Relaxed surfaces of UZrC2 (R-3m)

Miller indices refer to the conventional cell with roughly a = 3.4 Å, c = 16.8 Å. A slab's termination, or an adsorbate's site, needn't be the most stable one. Unless it was free, the lattice is the bulk crystal's, which may come from another functional.

A (10-14) slab (14 C, 7 U and 7 Zr atoms), relaxed in LDA:
28
Lattice="3.3258 0 0 0 6.8115 0 0 0 29.7274" pbc="T T F"
U 1.663 1.89 7.671
C 0 0.252 7.777
C 0 3.569 7.853
Zr 1.663 5.355 7.905
C 1.663 1.901 10.046
Zr 0 0.203 10.126
C 1.663 5.367 10.079
U 0 3.594 10.174
C 0 0.13 12.464
Zr 1.663 1.789 12.487
C 0 3.46 12.525
U 1.663 5.202 12.494
C 1.663 1.73 14.842
U 0 0 14.864
Zr 0 3.406 14.864
C 1.663 5.081 14.886
U 1.663 1.609 17.233
C 0 3.351 17.202
Zr 1.663 5.023 17.241
C 0 6.681 17.263
C 1.663 1.444 19.648
U 0 3.217 19.554
Zr 0 6.608 19.601
C 1.663 4.91 19.681
Zr 1.663 1.456 21.822
C 0 3.243 21.875
C 0 6.559 21.95
U 1.663 4.922 22.056

A (10-17) slab (28 C, 14 U and 14 Zr atoms), relaxed in LDA:
56
Lattice="3.3258 0 0 0 17.5287 0 0 0 28.3614" pbc="T T F"
Zr 0 5.274 7.977
C 1.663 3.807 8.342
U 1.663 10.663 8.528
C 0 12.004 8.481
U 0 2.106 8.658
C 1.663 0.587 9.163
C 0 9.244 9.159
Zr 1.663 7.641 9.682
Zr 0 16.51 9.72
C 0 6.061 9.987
C 1.663 14.906 10.207
U 0 13.152 10.332
U 1.663 4.408 10.643
C 1.663 11.483 10.776
C 0 2.757 10.952
Zr 1.663 1.155 11.442
Zr 0 9.854 11.396
C 1.663 8.25 11.824
C 0 17.091 11.809
U 0 6.563 12.422
U 1.663 15.414 12.389
C 0 13.72 12.678
C 1.663 4.91 12.956
Zr 1.663 12.069 13.131
Zr 0 3.29 13.32
C 0 10.467 13.617
C 1.663 1.685 13.669
U 0 0 14.181
U 1.663 8.764 14.181
C 0 7.061 14.745
C 1.663 15.844 14.693
Zr 0 14.239 15.041
Zr 1.663 5.459 15.231
C 1.663 12.619 15.406
C 0 3.809 15.683
U 0 10.966 15.94
U 1.663 2.115 15.972
C 1.663 9.278 16.537
C 0 0.438 16.553
Zr 1.663 16.373 16.92
Zr 0 7.674 16.965
C 0 14.772 17.41
C 1.663 6.046 17.586
U 1.663 13.12 17.718
U 0 4.377 18.029
C 1.663 2.622 18.155
C 0 11.468 18.374
Zr 0 1.019 18.642
Zr 1.663 9.888 18.679
C 0 8.284 19.202
C 1.663 16.941 19.199
U 0 15.423 19.704
U 1.663 6.865 19.833
C 0 5.525 19.88
C 1.663 13.722 20.02
Zr 0 12.255 20.384
